Relaxed point defects in Sc2SiO5 (P21/c)

Each is one defect in a periodic cell, named by the atoms that it adds and removes. Nearby atoms may have rearranged, and its site needn't be the most stable one. Unless it was free, the lattice is the bulk crystal's, which may come from another functional.

One interstitial He atom (HeO200Sc80Si40), relaxed in r2SCAN:
321
Lattice="-6.6732 -6.314 -12.7912 7.7345 -12.628 6.4017 -9.8569 -12.628 6.3773" pbc="T T T"
O -8.786 -9.091 -11.05
O -5.71 -9.906 -10.59
Si -8.953 -10.126 -9.769
O -8.019 -11.432 -9.686
O -6.407 -7.525 -9.49
Sc -5.918 -11.723 -9.418
Si -5.47 -8.831 -9.409
O -3.865 -8.523 -9.217
O -3.829 -11.858 -9.03
Sc -11.461 -13.376 -8.229
Sc -2.665 -13.37 -8.219
O -5.641 -9.873 -8.137
O -9.316 -13.031 -7.849
Sc -3.483 -10.225 -7.766
O -6.246 -12.201 -7.404
O -11.128 -15.008 -6.961
O -2.312 -15.011 -6.963
O -2.311 -8.728 -6.935
Si -9.392 -18.324 -6.687
O -2.277 -17.973 -6.742
O -2.292 -11.677 -6.731
Si -0.672 -18.296 -6.563
Sc -9.05 -14.914 -6.571
Sc -0.226 -14.884 -6.573
Si -9.486 -12.005 -6.565
O -8.499 -16.999 -6.506
O 0.273 -16.995 -6.479
O -8.551 -10.698 -6.476
O -6.94 -14.586 -6.314
O -6.927 -8.273 -6.309
Sc -6.426 -16.687 -6.223
Si -6 -13.284 -6.233
Sc -6.453 -10.39 -6.222
Si -5.994 -6.964 -6.23
O -4.392 -13.6 -6.06
O -4.382 -7.283 -6.083
O -13.08 -16.637 -5.807
O -4.35 -16.563 -5.838
O -4.366 -10.25 -5.831
O -9.281 -19.363 -5.448
O -0.432 -19.383 -5.393
O -9.248 -13.105 -5.4
O -0.427 -13.07 -5.397
Sc -3.201 -21.36 -5.021
Sc -11.987 -21.34 -5.036
He -10.914 -17.823 -4.971
Sc -12.039 -15.032 -5.001
Sc -3.206 -15.044 -5.024
O -6.159 -12.247 -4.953
Sc -3.208 -8.74 -5.004
O -14.997 -18.554 -4.94
O -6.158 -18.556 -4.947
O -9.845 -21.699 -4.664
O -1.058 -15.407 -4.659
Sc -4.008 -18.204 -4.573
O -9.965 -15.478 -4.632
Sc -4.008 -11.894 -4.584
O -1.052 -9.088 -4.646
Sc -3.987 -5.566 -4.597
Sc -12.906 -18.228 -4.455
O -6.772 -22.539 -4.204
O -6.789 -16.225 -4.208
O -6.771 -9.912 -4.209
O -2.85 -19.716 -3.761
O -2.847 -13.402 -3.77
O -2.84 -7.086 -3.769
O -11.672 -19.722 -3.719
O -11.614 -23.055 -3.558
O -2.827 -23.063 -3.537
O -2.837 -16.742 -3.532
O -2.825 -10.436 -3.535
O -2.816 -4.118 -3.539
Si -10.008 -22.739 -3.385
Sc -0.767 -19.861 -3.377
Sc -9.572 -19.843 -3.387
Si -1.229 -16.43 -3.373
Sc -9.563 -13.524 -3.377
Sc -0.762 -13.534 -3.385
Si -1.216 -10.119 -3.366
Sc -0.755 -7.223 -3.371
Si -1.21 -3.8 -3.367
O -9.074 -24.047 -3.302
O -9.126 -17.731 -3.257
O -0.301 -17.74 -3.289
Si -10.071 -16.42 -3.268
O -9.08 -11.423 -3.31
O -0.28 -11.424 -3.29
O -11.706 -16.696 -3.236
O -7.47 -20.147 -3.127
O -7.456 -13.828 -3.132
O 1.33 -13.834 -3.104
Sc -6.977 -24.35 -3.026
Si -6.529 -21.452 -3.035
Sc -6.999 -18.03 -3.032
Sc 1.774 -18.028 -2.987
Si -6.528 -15.139 -3.041
Sc -6.977 -11.722 -3.035
Si -6.516 -8.828 -3.042
O -4.922 -21.135 -2.861
O -4.919 -14.825 -2.873
O -4.906 -8.514 -2.878
O -4.893 -24.49 -2.638
O -13.754 -18.222 -2.582
O -4.906 -18.175 -2.642
O -4.893 -11.861 -2.645
O -4.881 -5.545 -2.641
O -9.759 -21.66 -2.211
O -0.965 -21.675 -2.195
O -9.679 -15.303 -2.178
O -0.962 -15.347 -2.208
O -0.963 -9.035 -2.197
O -0.959 -2.718 -2.196
O -6.69 -22.487 -1.753
Sc -12.55 -19.713 -1.767
Sc -3.74 -19.686 -1.822
O -6.689 -16.169 -1.757
Sc -3.734 -13.374 -1.83
O -6.681 -9.856 -1.759
Sc -3.727 -7.054 -1.831
O 2.125 -16.167 -1.737
O -10.372 -25.642 -1.471
O -1.584 -19.338 -1.462
O -10.385 -12.994 -1.463
O -1.584 -13.011 -1.472
O -1.577 -6.699 -1.456
Sc -4.534 -22.847 -1.388
O -10.393 -19.344 -1.446
Sc -13.267 -16.522 -1.439
Sc -4.535 -16.529 -1.4
Sc -4.528 -10.215 -1.396
O -7.304 -24.821 -1.006
O -7.309 -18.504 -1.013
O 1.455 -18.503 -0.985
O -7.31 -12.191 -1.024
O 1.492 -12.188 -0.998
O -3.377 -21.333 -0.571
O -12.158 -14.998 -0.579
O -3.373 -15.016 -0.581
O -3.372 -8.7 -0.575
O -3.349 -17.98 -0.358
O -3.357 -24.308 -0.34
O -12.155 -17.996 -0.308
O -3.35 -11.67 -0.348
O -3.346 -5.352 -0.347
Si -10.54 -24.613 -0.187
Sc -10.081 -21.197 -0.186
Sc -1.293 -21.2 -0.183
Si -10.54 -18.302 -0.17
Si -1.741 -18.299 -0.184
Sc -10.077 -14.858 -0.175
Sc -1.282 -14.883 -0.198
Si -1.74 -11.983 -0.187
Sc -1.287 -8.561 -0.182
Si -1.74 -5.667 -0.173
Sc -1.287 -2.252 -0.18
O -9.605 -23.307 -0.103
O -9.617 -16.986 -0.109
O -0.805 -16.993 -0.103
O -0.809 -10.674 -0.097
O -0.804 -4.361 -0.091
O -7.985 -27.215 0.084
O -7.982 -20.897 0.075
O -7.981 -14.578 0.086
O 0.816 -14.581 0.088
Si -7.051 -13.269 0.148
O 0.812 -8.259 0.09
Sc -7.484 -29.324 0.172
Si -7.06 -25.902 0.167
Sc -7.505 -23.007 0.169
Si -7.052 -19.587 0.156
Sc -7.511 -16.691 0.164
Sc 1.302 -16.689 0.184
Si 1.747 -13.271 0.171
Sc -7.508 -10.374 0.163
Sc 1.289 -10.374 0.18
Si 1.748 -6.953 0.172
O -5.455 -26.226 0.348
O -5.443 -19.901 0.322
O -5.442 -13.588 0.314
O 3.357 -13.582 0.339
O -5.444 -7.273 0.328
O -5.423 -16.559 0.543
O -5.424 -10.235 0.534
O -5.422 -22.871 0.552
O 3.385 -16.553 0.56
O -10.268 -19.382 0.998
O -1.496 -19.386 0.985
O -10.289 -13.052 0.989
O -1.469 -13.072 0.973
O -1.49 -6.75 0.997
O -7.222 -24.867 1.446
Sc -4.264 -21.355 1.366
O -7.215 -18.557 1.439
Sc -4.258 -15.051 1.351
Sc 4.534 -15.045 1.375
O -7.22 -12.231 1.421
Sc -4.261 -8.725 1.359
O 1.599 -18.564 1.458
O 1.585 -12.239 1.453
O 1.583 -5.92 1.453
O -2.114 -21.713 1.736
O -10.902 -15.392 1.732
O -2.1 -15.413 1.716
O -2.101 -9.078 1.736
Sc -5.07 -24.506 1.817
Sc -5.065 -18.201 1.803
Sc -5.058 -11.881 1.768
Sc 3.736 -11.88 1.82
O -7.811 -28.852 2.191
O -7.834 -22.532 2.185
O -7.839 -16.226 2.181
O 0.971 -16.227 2.198
O -7.834 -9.908 2.188
O 0.965 -9.907 2.195
O -3.911 -26.01 2.643
O -3.905 -19.714 2.621
O -3.873 -13.393 2.587
O 4.893 -13.395 2.637
O -3.902 -7.084 2.621
O -3.887 -23.054 2.849
O -3.875 -16.758 2.822
O -3.886 -10.426 2.802
Si -2.279 -22.743 3.019
Sc -1.816 -19.852 3.005
Si -2.266 -16.452 2.994
Sc -1.78 -13.569 2.974
Sc -10.614 -13.53 3.005
Si -2.279 -10.122 3.006
Sc -1.821 -7.23 3.016
O -1.329 -17.757 3.077
O -10.134 -17.736 3.094
O -1.341 -11.426 3.088
O 0.284 -20.15 3.279
O -8.515 -20.144 3.278
Si -7.575 -15.137 3.343
O -8.511 -13.83 3.266
O 0.301 -13.836 3.279
O 0.279 -7.522 3.282
Si -7.582 -27.76 3.361
Sc -8.042 -24.345 3.364
Si -7.581 -21.45 3.356
Sc -8.035 -18.033 3.362
Sc 0.77 -18.043 3.374
Si 1.229 -15.146 3.367
Sc -8.029 -11.724 3.356
Sc 0.76 -11.717 3.373
Si 1.219 -8.824 3.363
O -5.982 -27.416 3.514
O -5.974 -21.134 3.527
O -5.964 -14.828 3.491
O 2.836 -14.828 3.538
O -5.965 -8.511 3.511
O 2.827 -8.507 3.528
O -5.948 -18.166 3.745
O -5.96 -11.871 3.689
O -5.956 -24.469 3.754
O 2.847 -11.857 3.758
O -2.024 -21.661 4.189
O -2.007 -15.388 4.171
O -2.055 -9.047 4.192
Sc -4.736 -13.367 4.479
Sc -4.803 -25.978 4.58
O -7.749 -22.48 4.639
Sc -4.791 -19.678 4.561
O -7.734 -16.16 4.634
Sc 4.011 -13.367 4.575
O 1.059 -9.853 4.647
O 1.061 -16.174 4.65
O -7.723 -9.854 4.65
O -2.64 -19.324 4.929
O -2.487 -13.101 4.901
O 6.164 -13.015 4.947
Sc -5.6 -22.828 5.01
Sc -5.589 -16.516 4.998
Sc 3.212 -16.531 5.013
Sc -5.564 -10.223 4.966
Sc 3.211 -10.213 5.008
O -8.358 -18.496 5.38
O 0.434 -18.506 5.389
O -8.335 -12.193 5.39
O 0.448 -12.191 5.389
O -4.269 -11.648 5.695
O -4.437 -21.319 5.823
O -4.439 -14.986 5.796
O 4.364 -15.012 5.833
O -4.409 -17.971 6.038
O -4.42 -24.281 6.059
Si -2.812 -24.596 6.223
Sc -2.353 -21.187 6.207
Si -2.803 -18.295 6.213
Sc -2.342 -14.891 6.192
O -1.873 -23.293 6.3
O -1.862 -16.994 6.304
O -0.253 -20.893 6.477
O -9.041 -14.578 6.469
O -0.244 -14.582 6.484
Si 0.683 -19.588 6.56
Sc -8.56 -16.684 6.559
Sc 0.236 -16.693 6.57
Si -8.112 -13.269 6.57
Si 0.689 -13.273 6.562
O -6.501 -19.895 6.721
O 2.296 -13.587 6.737
O -6.509 -13.562 6.804
O -6.485 -22.859 6.947
O -6.474 -16.542 6.942
O 2.318 -16.559 6.956
O -2.555 -19.378 7.383
Sc -5.325 -21.349 7.764
O 0.518 -18.557 7.844
O -3.173 -21.709 8.129
Sc -6.123 -18.19 8.2
Sc 2.668 -18.202 8.212
O -4.962 -19.704 9.014
O -4.944 -23.056 9.242
Si -3.335 -22.743 9.411
Sc -2.877 -19.847 9.402
O -2.401 -24.048 9.498
O -0.778 -20.149 9.681
Si 0.159 -21.455 9.76
O -3.085 -21.66 10.581

One interstitial He atom (HeO200Sc80Si40, charge -1, atomic moments summing to 0.8 μB), relaxed in r2SCAN:
321
Lattice="-6.6732 -6.314 -12.7912 7.7345 -12.628 6.4017 -9.8569 -12.628 6.3773" pbc="T T T"
O -8.782 -9.085 -11.047
O -5.708 -9.911 -10.592
Si -8.95 -10.116 -9.766
O -8.015 -11.421 -9.685
O -6.403 -7.525 -9.513
Sc -5.916 -11.723 -9.417
Si -5.463 -8.827 -9.421
O -3.86 -8.5 -9.247
O -3.834 -11.853 -9.03
Sc -11.531 -13.36 -8.182
Sc -2.671 -13.366 -8.212
O -5.63 -9.855 -8.138
O -9.32 -13.012 -7.858
Sc -3.473 -10.21 -7.772
O -6.238 -12.191 -7.4
O -11.044 -15.056 -7.038
O -2.3 -15.011 -6.963
O -2.319 -8.695 -6.95
O -11.074 -17.988 -6.782
O -2.281 -17.973 -6.736
O -2.286 -11.663 -6.738
Si -9.471 -18.299 -6.59
Si -0.674 -18.29 -6.56
Sc -8.984 -14.869 -6.608
Sc -0.212 -14.869 -6.572
Si -9.48 -11.977 -6.581
O -8.534 -16.993 -6.511
O 0.266 -16.985 -6.471
O -8.534 -10.681 -6.491
O -6.909 -14.58 -6.313
O -6.931 -8.287 -6.286
Sc -6.437 -16.697 -6.224
Si -5.978 -13.272 -6.232
Sc -6.442 -10.383 -6.215
Si -5.995 -6.982 -6.203
O -4.372 -13.585 -6.068
O -4.389 -7.289 -6.03
O -13.129 -16.564 -5.902
O -4.357 -16.557 -5.846
O -4.36 -10.249 -5.833
O -9.234 -19.374 -5.409
O -0.429 -19.376 -5.389
O -9.266 -13.066 -5.408
O -0.42 -13.061 -5.395
Sc -11.89 -15.068 -5.163
Sc -3.203 -21.358 -5.016
Sc -12.005 -21.349 -5.03
O -6.157 -18.557 -4.951
O -14.954 -18.542 -4.957
Sc -3.195 -15.046 -5.032
Sc -3.199 -8.737 -5.008
O -6.155 -12.252 -4.945
O -9.853 -21.704 -4.662
O -9.796 -15.399 -4.68
O -1.042 -15.396 -4.654
Sc -12.807 -18.183 -4.585
Sc -4.001 -18.198 -4.584
Sc -4.004 -11.887 -4.573
O -1.044 -9.088 -4.642
Sc -4.003 -5.585 -4.562
O -6.78 -22.523 -4.211
O -6.775 -16.224 -4.208
O -6.771 -9.92 -4.195
O -11.651 -19.701 -3.769
O -2.842 -19.711 -3.765
O -2.856 -13.407 -3.762
O -2.842 -7.095 -3.747
O -11.612 -16.72 -3.634
O -11.629 -23.052 -3.549
O -2.824 -23.057 -3.532
O -2.823 -16.742 -3.55
O -2.813 -10.443 -3.537
O -2.816 -4.127 -3.523
Si -10.022 -22.737 -3.383
Sc -9.568 -19.842 -3.388
Sc -0.764 -19.847 -3.375
Si -10.01 -16.427 -3.4
Si -1.217 -16.428 -3.373
Sc -9.586 -13.538 -3.388
Sc -0.782 -13.524 -3.378
Si -1.207 -10.123 -3.363
Sc -0.758 -7.229 -3.366
Si -1.209 -3.807 -3.352
O -9.089 -24.044 -3.316
O -9.082 -17.735 -3.299
O -0.283 -17.735 -3.292
O -9.078 -11.433 -3.301
O -0.266 -11.425 -3.282
O -7.465 -20.138 -3.123
O -7.484 -13.84 -3.123
O 1.291 -13.84 -3.092
Sc -6.992 -24.328 -3.047
Si -6.525 -21.439 -3.042
Sc -6.978 -18.034 -3.029
Sc 1.815 -18.046 -2.999
Si -6.538 -15.14 -3.035
Sc -6.98 -11.732 -3.026
Si -6.524 -8.834 -3.026
O -4.917 -21.125 -2.878
Si 2.181 -15.166 -2.909
O -4.934 -14.816 -2.856
O -4.919 -8.515 -2.853
O -4.911 -24.468 -2.644
O -4.895 -18.164 -2.647
O -13.685 -18.142 -2.629
O -4.897 -11.853 -2.636
O -4.893 -5.544 -2.631
O -9.768 -21.657 -2.21
O -0.963 -21.662 -2.194
O -9.789 -15.352 -2.218
O -0.979 -15.346 -2.199
O -0.966 -9.041 -2.191
O -0.96 -2.724 -2.181
O -6.69 -22.464 -1.76
Sc -12.537 -19.675 -1.828
Sc -3.734 -19.676 -1.828
O -6.704 -16.173 -1.755
Sc -3.743 -13.371 -1.82
Sc -3.734 -7.06 -1.813
O 1.946 -16.258 -1.708
O -6.695 -9.864 -1.746
O -10.369 -25.636 -1.47
O -10.387 -19.319 -1.462
O -1.579 -19.326 -1.457
O -10.4 -13.014 -1.476
O -1.587 -13.009 -1.455
Sc -4.532 -22.822 -1.398
Sc -4.544 -16.524 -1.386
Sc -4.539 -10.212 -1.373
O -1.576 -6.705 -1.446
Sc -13.388 -16.524 -1.311
O -7.385 -24.776 -1.045
O -7.308 -18.508 -1.011
O 1.48 -18.548 -0.98
O -7.308 -12.201 -1.012
O 1.523 -12.204 -0.998
O -3.373 -21.316 -0.571
O -3.377 -15.015 -0.565
O -3.38 -8.698 -0.558
O -12.164 -15.029 -0.515
O -3.342 -24.259 -0.346
O -12.161 -17.985 -0.323
O -3.362 -17.987 -0.345
O -3.359 -11.668 -0.329
O -3.348 -5.352 -0.34
Si -10.535 -24.605 -0.187
Sc -10.096 -21.191 -0.19
Sc -1.292 -21.196 -0.18
Si -10.551 -18.297 -0.173
Si -1.757 -18.303 -0.173
Sc -10.097 -14.886 -0.185
Sc -1.292 -14.877 -0.183
Si -1.751 -11.984 -0.169
Sc -1.296 -8.569 -0.175
Si -1.743 -5.67 -0.168
Sc -1.288 -2.248 -0.173
O -9.609 -23.294 -0.096
O -9.613 -16.992 -0.097
O -0.829 -16.993 -0.088
O -0.812 -10.681 -0.087
O -0.808 -4.365 -0.082
O -7.938 -27.203 0.037
O -5.361 -26.161 0.029
Si -6.998 -25.889 0.051
O -7.992 -20.896 0.085
O -7.991 -14.588 0.079
O 0.809 -14.583 0.105
O 0.806 -8.27 0.089
Sc -7.491 -29.314 0.169
Sc -7.502 -22.996 0.157
Si -7.056 -19.589 0.161
Sc -7.511 -16.696 0.171
Sc 1.25 -16.728 0.217
Si -7.057 -13.282 0.16
Si 1.745 -13.278 0.189
Sc -7.514 -10.384 0.165
Sc 1.289 -10.383 0.177
Si 1.741 -6.964 0.173
O -5.45 -19.906 0.33
O -5.449 -13.596 0.331
O -5.452 -7.274 0.335
O 3.35 -13.586 0.395
O -5.421 -22.863 0.536
O -5.428 -16.562 0.553
O 3.34 -16.553 0.605
O -5.43 -10.242 0.562
O -10.291 -19.382 0.993
O -1.498 -19.382 0.997
O -10.29 -13.07 0.983
O -1.496 -13.07 0.997
O -1.494 -6.753 1.002
O -7.114 -24.947 1.413
Sc -4.262 -21.358 1.367
O -7.223 -18.56 1.443
Sc -4.263 -15.053 1.373
Sc 4.525 -15.044 1.429
O -7.224 -12.246 1.437
Sc -4.277 -8.724 1.388
O 1.566 -18.573 1.475
O 1.564 -12.234 1.457
O 1.573 -5.93 1.452
O -2.1 -21.719 1.737
O -2.105 -15.405 1.74
O -2.122 -9.088 1.737
He -6.152 -27.297 1.754
Sc -5.03 -24.51 1.785
Sc -5.066 -18.206 1.81
O -10.895 -15.399 1.752
Sc -5.06 -11.894 1.798
Sc 3.732 -11.884 1.83
O -7.783 -28.831 2.228
O -7.817 -22.573 2.18
O -7.834 -16.229 2.188
O 0.942 -16.23 2.219
O -7.854 -9.91 2.173
O 0.958 -9.903 2.196
O -3.984 -26.116 2.598
O -3.906 -19.721 2.63
O -3.901 -13.406 2.624
O -3.916 -7.082 2.639
O 4.895 -13.395 2.661
O -3.872 -23.077 2.834
O -3.88 -16.754 2.847
O -3.883 -10.434 2.869
Si -2.27 -22.75 3.016
Sc -1.823 -19.855 3.016
Si -2.274 -16.438 3.02
Sc -10.616 -13.539 3.007
Sc -1.816 -13.543 3.012
Si -2.272 -10.118 3.02
Sc -1.833 -7.215 3.013
O -10.133 -17.744 3.104
O -1.342 -17.747 3.106
O -1.341 -11.427 3.098
Si -7.58 -21.476 3.346
O -8.514 -20.168 3.262
O 0.273 -20.157 3.294
O -8.517 -13.838 3.276
O 0.281 -13.833 3.29
O 0.275 -7.514 3.285
Sc -8.012 -24.383 3.352
Sc -8.034 -18.046 3.363
Sc 0.757 -18.042 3.39
Si -7.583 -15.145 3.357
Si 1.213 -15.141 3.378
Sc -8.043 -11.725 3.356
Sc 0.758 -11.717 3.374
Si 1.208 -8.821 3.367
O -5.974 -21.152 3.521
O -5.976 -14.832 3.526
O 2.821 -14.827 3.541
O -5.979 -8.518 3.493
O 2.815 -8.504 3.539
O -5.939 -24.475 3.742
O -5.954 -18.176 3.749
O -5.957 -11.877 3.727
O 2.842 -11.856 3.762
O -6.126 -27.432 3.879
O -2.03 -21.67 4.19
O -2.023 -15.358 4.192
O -1.988 -9.031 4.18
Sc -4.831 -26.009 4.606
O -7.753 -22.499 4.63
Sc -4.796 -19.691 4.565
O -7.751 -16.175 4.64
Sc -4.786 -13.379 4.558
Sc 4.002 -13.367 4.59
O -7.745 -9.872 4.616
O 1.046 -9.856 4.646
O 1.051 -16.17 4.662
O -2.64 -19.333 4.935
O -2.624 -13.027 4.929
Sc -5.581 -10.235 4.943
Sc -5.603 -22.846 5.012
Sc -5.596 -16.531 5.007
Sc 3.206 -16.527 5.023
O 6.165 -13.012 4.954
Sc 3.207 -10.207 5.007
O -8.366 -18.512 5.378
O 0.424 -18.506 5.396
O -8.365 -12.189 5.381
O 0.435 -12.191 5.39
O -4.439 -21.329 5.825
O -4.438 -15.013 5.822
O 4.363 -15.012 5.841
O -4.413 -17.984 6.045
O -4.425 -24.297 6.065
Si -2.817 -24.617 6.216
Sc -2.358 -21.198 6.209
Si -2.807 -18.3 6.216
Sc -2.354 -14.88 6.209
O -1.88 -23.311 6.292
O -1.873 -16.992 6.302
O -0.258 -20.896 6.48
O -9.045 -14.577 6.477
O -0.254 -14.578 6.477
Si 0.676 -19.589 6.566
Sc -8.566 -16.694 6.558
Sc 0.229 -16.689 6.569
Si -8.115 -13.267 6.556
Si 0.684 -13.274 6.559
O -6.51 -19.907 6.724
O -6.509 -13.583 6.729
O 2.291 -13.589 6.729
O -6.485 -16.557 6.944
O -6.49 -22.87 6.951
O 2.313 -16.559 6.961
O -2.555 -19.384 7.385
Sc -5.329 -21.356 7.763
O 0.508 -18.552 7.842
O -3.173 -21.716 8.129
Sc -6.13 -18.2 8.202
Sc 2.667 -18.202 8.223
O -4.968 -19.711 9.018
O -4.948 -23.055 9.248
Si -3.339 -22.744 9.412
Sc -2.885 -19.847 9.4
O -2.406 -24.053 9.493
Si 0.144 -21.457 9.743
O -0.781 -20.142 9.677
O -3.082 -21.66 10.581
